Relaxed point defects in InGa3As4 (I-42m)

Each is one defect in a periodic cell, named by the atoms that it adds and removes. Nearby atoms may have rearranged, and its site needn't be the most stable one. Unless it was free, the lattice is the bulk crystal's, which may come from another functional.

One interstitial H atom (As24Ga18HIn6, charge +1), loosely relaxed in r2SCAN+rVV10:
49
Lattice="2.8785 -8.6354 -5.7461 2.8785 8.6354 -5.7461 8.6354 -2.8785 5.7461" pbc="T T T"
Ga 5.784 -2.875 -8.609
Ga 8.732 -0.019 -8.475
Ga 5.738 2.959 -8.485
As 4.376 -4.372 -7.242
As 7.126 -1.366 -7.202
As 4.392 1.364 -7.207
Ga 5.755 -5.754 -5.804
In 2.873 -2.871 -5.734
In 8.613 -2.904 -5.71
Ga 5.761 0.001 -5.72
Ga 11.517 -0.011 -5.671
In 2.876 2.884 -5.733
In 8.637 2.885 -5.69
Ga 5.748 5.767 -5.677
H 3.557 -8.038 -4.489
As 7.086 -4.421 -4.223
As 12.842 -4.421 -4.212
As 4.391 -1.373 -4.244
As 10.124 -1.377 -4.224
As 7.122 1.365 -4.223
As 4.386 4.38 -4.226
As 4.538 -6.983 -4.02
Ga 8.64 -5.754 -2.853
Ga 5.753 -2.87 -2.855
Ga 11.508 -2.854 -2.854
Ga 2.891 0.022 -2.902
Ga 5.765 2.879 -2.855
Ga 11.518 2.855 -2.879
Ga 8.612 5.759 -2.878
Ga 8.629 0.001 -2.848
As 9.963 -9.936 -1.522
As 10.005 -4.238 -1.481
As 1.57 -1.545 -1.524
As 7.265 -1.515 -1.477
As 4.247 1.499 -1.491
As 10.003 1.514 -1.478
As 7.262 4.253 -1.472
As 7.322 -7.24 -1.402
As 4.267 -4.194 -1.41
In 11.245 5.498 -0.303
Ga 8.63 -2.882 0.004
In 5.753 -0.009 0.007
Ga 8.604 2.852 0.005
As 10.03 -7.277 1.524
As 7.279 -4.233 1.525
As 4.239 -1.485 1.525
As 9.998 -1.509 1.493
As 7.243 1.507 1.502
Ga 8.655 0.019 2.846

One interstitial H atom (As24Ga18HIn6, charge -1), loosely relaxed in r2SCAN+rVV10:
49
Lattice="2.8785 -8.6354 -5.7461 2.8785 8.6354 -5.7461 8.6354 -2.8785 5.7461" pbc="T T T"
In 5.785 0.023 -11.429
Ga 5.697 -2.937 -8.552
Ga 8.614 0.023 -8.595
As 4.265 -4.53 -7.364
As 7.097 -1.369 -7.231
As 4.396 1.385 -7.238
Ga 5.723 -5.705 -5.813
In 2.93 -2.927 -5.818
In 8.63 -2.86 -5.734
Ga 5.754 0.009 -5.738
Ga 11.501 0.044 -5.694
In 2.902 2.906 -5.738
As 7.098 -4.37 -4.26
As 4.386 -1.383 -4.267
As 4.416 -7.072 -4.231
As 12.901 -4.38 -4.226
As 10.138 -1.346 -4.229
As 7.122 1.385 -4.245
As 4.39 4.416 -4.227
Ga 2.885 -5.727 -2.86
Ga 8.612 -5.703 -2.867
Ga 5.769 -2.854 -2.876
Ga 11.509 -2.876 -2.863
Ga 2.925 -0.01 -2.867
Ga 8.624 0.012 -2.862
Ga 5.733 2.871 -2.861
As 7.268 -7.245 -1.476
As 4.251 -4.207 -1.465
As 10 -4.239 -1.476
As 1.516 -1.478 -1.47
As 7.28 -1.501 -1.487
As 4.254 1.497 -1.472
As 9.997 1.53 -1.473
As 7.24 4.258 -1.5
As 9.943 -10.032 -1.371
In 5.767 -5.726 0.025
Ga 8.655 -2.861 0.025
Ga 2.875 -2.843 0.03
Ga 8.634 2.936 -0.003
In 5.798 0.006 0.051
As 10.014 -7.222 1.517
As 7.272 -4.219 1.53
As 10.103 -1.557 1.471
As 4.226 -1.466 1.525
H 7.265 -1.233 1.503
As 7.226 1.632 1.478
Ga 8.232 -0.361 2.5
Ga 8.638 -5.731 2.899
Ga 5.746 -2.839 2.897

One interstitial H atom (As24Ga18HIn6, atomic moments summing to 0.5 μB), loosely relaxed in r2SCAN+rVV10:
49
Lattice="2.8785 -8.6354 -5.7461 2.8785 8.6354 -5.7461 8.6354 -2.8785 5.7461" pbc="T T T"
Ga 5.743 -2.9 -8.604
Ga 8.693 -0.02 -8.507
Ga 5.741 2.936 -8.502
As 4.37 -4.405 -7.217
As 7.107 -1.38 -7.215
As 4.385 1.347 -7.211
Ga 5.82 -5.696 -5.745
In 2.879 -2.887 -5.714
In 8.658 -2.863 -5.728
Ga 5.752 -0.015 -5.718
Ga 11.544 -0.032 -5.698
In 8.626 2.872 -5.726
Ga 5.704 5.776 -5.703
H 3.718 -7.781 -4.807
As 7.168 -4.35 -4.219
As 12.832 -4.442 -4.229
As 4.384 -1.372 -4.221
As 10.154 -1.368 -4.216
As 7.12 1.357 -4.229
As 4.369 4.371 -4.227
As 4.722 -6.795 -3.882
Ga 11.506 -2.894 -2.854
Ga 2.859 -0.007 -2.861
Ga 8.625 -0.013 -2.851
Ga 11.501 2.834 -2.902
Ga 5.744 2.857 -2.857
Ga 8.582 5.74 -2.908
Ga 8.633 -5.768 -2.844
Ga 5.753 -2.881 -2.845
As 9.931 -10.009 -1.536
As 10.003 -4.256 -1.461
As 1.494 -1.565 -1.526
As 7.258 -1.513 -1.463
As 4.228 1.499 -1.474
As 9.993 1.502 -1.479
As 7.254 4.233 -1.484
As 7.314 -7.274 -1.407
As 4.238 -4.191 -1.406
In 11.334 5.598 -0.161
Ga 8.624 -2.89 0.015
In 5.731 -0.015 0.024
In 11.499 -0.015 0.015
Ga 8.596 2.842 0.009
As 10.027 -7.307 1.517
As 7.255 -4.253 1.509
As 4.192 -1.499 1.51
As 9.988 -1.522 1.513
As 7.237 1.488 1.516
Ga 8.622 -0.019 2.882
